Relaxed structures: Cmc21 Ge2ON2(100) on Pmc21 ScAlN2(100) [wurtzite (11-20)]

1 cell of Ge2ON2(100) on 1 of ScAlN2(100), with [001] along [001]; the film is strained by +2.9% and −3.4% in the plane and +0.1% along its normal. The learned potential PET-MAD placed the film on the substrate, for up to three pairs of terminations. DFT then relaxed up to 6 Å on each side of the interface, with the rest of the substrate held and the rest of the film rigid, and the same atoms of each slab alone.

The interface (12 Al, 16 Ge, 40 N, 8 O and 12 Sc atoms), relaxed in r2SCAN+rVV10:
88
Lattice="4.9339 0 0 0 5.9155 0 0 0 51.2" pbc="T T F"
Sc 2.434 1.011 6.821
Sc 4.901 4.91 6.823
N 4.542 0.983 6.957
N 2.078 4.938 6.957
Al 0.052 1.985 8.501
N 1.951 2.125 8.459
N 4.422 3.794 8.459
Al 2.521 3.933 8.5
Sc 2.454 1.039 10.162
N 4.621 1.086 10.187
N 2.154 4.832 10.188
Sc 4.924 4.878 10.163
Al 0.092 2.013 11.825
N 1.97 2.132 11.825
N 4.437 3.784 11.825
Al 2.559 3.903 11.825
Sc 2.464 1.038 13.486
N 4.626 1.085 13.486
N 2.159 4.83 13.486
Sc 4.931 4.878 13.486
Al 0.092 2.013 15.147
N 1.97 2.132 15.147
N 4.437 3.784 15.147
Al 2.559 3.903 15.147
Sc 2.464 1.038 16.808
N 4.626 1.085 16.808
N 2.159 4.83 16.808
Sc 4.931 4.878 16.808
Al 0.092 2.013 18.469
N 1.97 2.132 18.469
N 4.437 3.784 18.469
Al 2.559 3.903 18.469
Sc 2.464 1.038 20.13
N 4.626 1.085 20.13
N 2.159 4.83 20.13
Sc 4.931 4.878 20.13
Al 0.09 2.022 21.729
N 1.984 2.084 21.845
N 4.449 3.803 21.813
Al 2.572 3.861 21.767
N 4.57 0.98 23.192
Sc 2.475 0.885 23.457
N 2.109 4.72 23.477
Sc 4.872 4.795 23.646
Al 2.572 3.575 24.847
Al 4.918 1.748 24.868
N 4.308 3.416 25.083
N 1.825 1.94 25.296
O 4.551 0.099 25.51
Ge 1.8 1.62 27.123
Ge 4.274 5.756 27.217
N 2.483 5.841 27.445
N 0.088 1.445 27.698
N 2.518 2.942 28.205
N 0.044 4.438 28.249
Ge 4.271 2.793 28.612
Ge 1.802 4.596 28.603
O 2.246 5.097 30.227
O 4.696 2.397 30.267
Ge 4.212 2.873 31.873
Ge 1.745 4.689 31.873
N 2.438 3.015 32.172
N 4.904 4.547 32.173
N 2.438 0.058 32.979
N 4.903 1.591 32.983
Ge 1.745 1.731 33.279
Ge 4.212 5.831 33.281
O 2.224 2.206 34.905
O 4.689 5.35 34.905
Ge 1.745 1.731 36.53
Ge 4.212 5.83 36.529
N 2.438 0.057 36.829
N 4.904 1.589 36.83
N 2.438 3.016 37.636
N 4.903 4.548 37.64
Ge 4.212 2.873 37.938
Ge 1.745 4.689 37.936
O 4.677 2.414 39.57
O 2.183 5.176 39.567
Ge 4.191 2.864 41.196
Ge 1.78 4.634 41.193
N 2.424 2.966 41.464
N 0.017 4.502 41.575
Ge 4.174 0.04 42.198
N 2.436 0.064 42.25
N 0.032 1.6 42.266
Ge 1.797 1.8 42.837
O 2.216 2.127 44.384

The strained slab of Cmc21 Ge2ON2(100) alone (16 Ge, 16 N and 8 O atoms), relaxed in r2SCAN+rVV10:
40
Lattice="4.9339 0 0 0 5.9155 0 0 0 32" pbc="T T F"
O 4.787 5.337 6.584
Ge 4.293 5.765 8.083
N 4.923 1.607 8.642
N 2.535 0.086 8.665
Ge 1.728 1.643 8.669
N 2.512 3.086 9.329
N 4.912 4.625 9.502
Ge 4.277 2.945 9.718
Ge 1.753 4.725 9.713
O 4.675 2.366 11.336
O 2.272 5.136 11.344
Ge 4.235 2.864 12.963
Ge 1.769 4.68 12.964
N 2.461 3.006 13.263
N 4.927 4.538 13.264
N 2.461 0.05 14.069
N 4.927 1.582 14.074
Ge 1.768 1.723 14.369
Ge 4.235 5.823 14.372
O 2.248 2.198 15.995
O 4.713 5.342 15.996
Ge 1.769 1.723 17.621
Ge 4.235 5.822 17.62
N 2.461 0.049 17.92
N 4.927 1.581 17.921
N 2.461 3.007 18.726
N 4.927 4.54 18.73
Ge 4.235 2.865 19.029
Ge 1.768 4.68 19.026
O 4.7 2.406 20.66
O 2.206 5.167 20.658
Ge 4.215 2.856 22.287
Ge 1.804 4.626 22.283
N 2.447 2.958 22.555
N 0.04 4.493 22.666
Ge 4.197 0.031 23.289
N 2.46 0.056 23.341
N 0.056 1.592 23.357
Ge 1.82 1.792 23.927
O 2.239 2.119 25.475

The interface (12 Al, 16 Ge, 40 N, 8 O and 12 Sc atoms), relaxed in r2SCAN+rVV10:
88
Lattice="4.9339 0 0 0 5.9155 0 0 0 51.2" pbc="T T F"
N 1.918 2.082 6.775
N 4.385 3.836 6.775
Al 0.166 2.229 7.084
Al 2.633 3.689 7.084
Sc 2.455 1.004 8.392
Sc 4.923 4.914 8.393
N 4.599 1.103 8.479
N 2.132 4.816 8.479
Al 0.088 2.025 10.133
N 1.971 2.114 10.082
N 4.437 3.802 10.081
Al 2.554 3.891 10.133
Sc 2.464 1.038 11.761
N 4.626 1.085 11.761
N 2.159 4.83 11.761
Sc 4.931 4.878 11.761
Al 0.092 2.013 13.421
N 1.97 2.132 13.421
N 4.437 3.784 13.421
Al 2.559 3.903 13.421
Sc 2.464 1.038 15.082
N 4.626 1.085 15.082
N 2.159 4.83 15.082
Sc 4.931 4.878 15.082
Al 0.092 2.013 16.743
N 1.97 2.132 16.743
N 4.437 3.784 16.743
Al 2.559 3.903 16.743
Sc 2.464 1.038 18.404
N 4.626 1.085 18.404
N 2.159 4.83 18.404
Sc 4.931 4.878 18.404
Al 0.092 2.013 20.065
N 1.97 2.132 20.065
N 4.437 3.784 20.065
Al 2.559 3.903 20.065
N 4.599 0.96 21.522
Sc 2.464 0.935 21.685
N 2.118 4.733 21.813
Sc 4.859 4.797 21.843
Al 0.05 1.675 23.216
N 4.356 3.412 23.344
Al 2.51 3.668 23.338
N 1.886 1.921 23.45
N 4.37 0.217 24.197
Sc 2.703 0.896 25.009
Sc 4.736 4.388 25.045
N 2.079 4.619 25.289
O 4.041 2.301 25.868
Ge 2.332 4.201 27.041
Ge 4.757 2.443 27.431
N 4.136 4.197 27.539
N 1.637 2.514 27.551
N 1.643 5.504 28.258
N 4.114 1.163 28.559
Ge 2.315 1.237 28.703
Ge 4.825 5.394 28.72
O 1.785 1.648 30.329
O 4.384 4.777 30.308
Ge 2.324 1.182 31.939
Ge 4.792 5.281 31.938
N 4.1 1.04 32.239
N 1.632 5.423 32.238
N 1.632 2.466 33.044
N 4.1 3.999 33.048
Ge 4.792 2.324 33.347
Ge 2.325 4.139 33.344
O 4.314 1.843 34.971
O 1.845 4.615 34.97
Ge 4.792 2.323 36.595
Ge 2.324 4.139 36.596
N 1.632 2.465 36.895
N 4.1 3.997 36.896
N 4.1 1.041 37.705
N 1.632 5.424 37.701
Ge 2.325 1.181 38.001
Ge 4.792 5.282 38.004
O 1.887 1.669 39.633
O 4.326 4.822 39.635
Ge 2.289 1.127 41.258
Ge 4.812 5.272 41.262
N 1.645 5.374 41.53
N 4.053 0.995 41.641
Ge 4.83 2.448 42.264
N 1.633 2.473 42.316
N 4.037 4.009 42.332
Ge 2.272 4.209 42.902
O 1.854 4.536 44.45
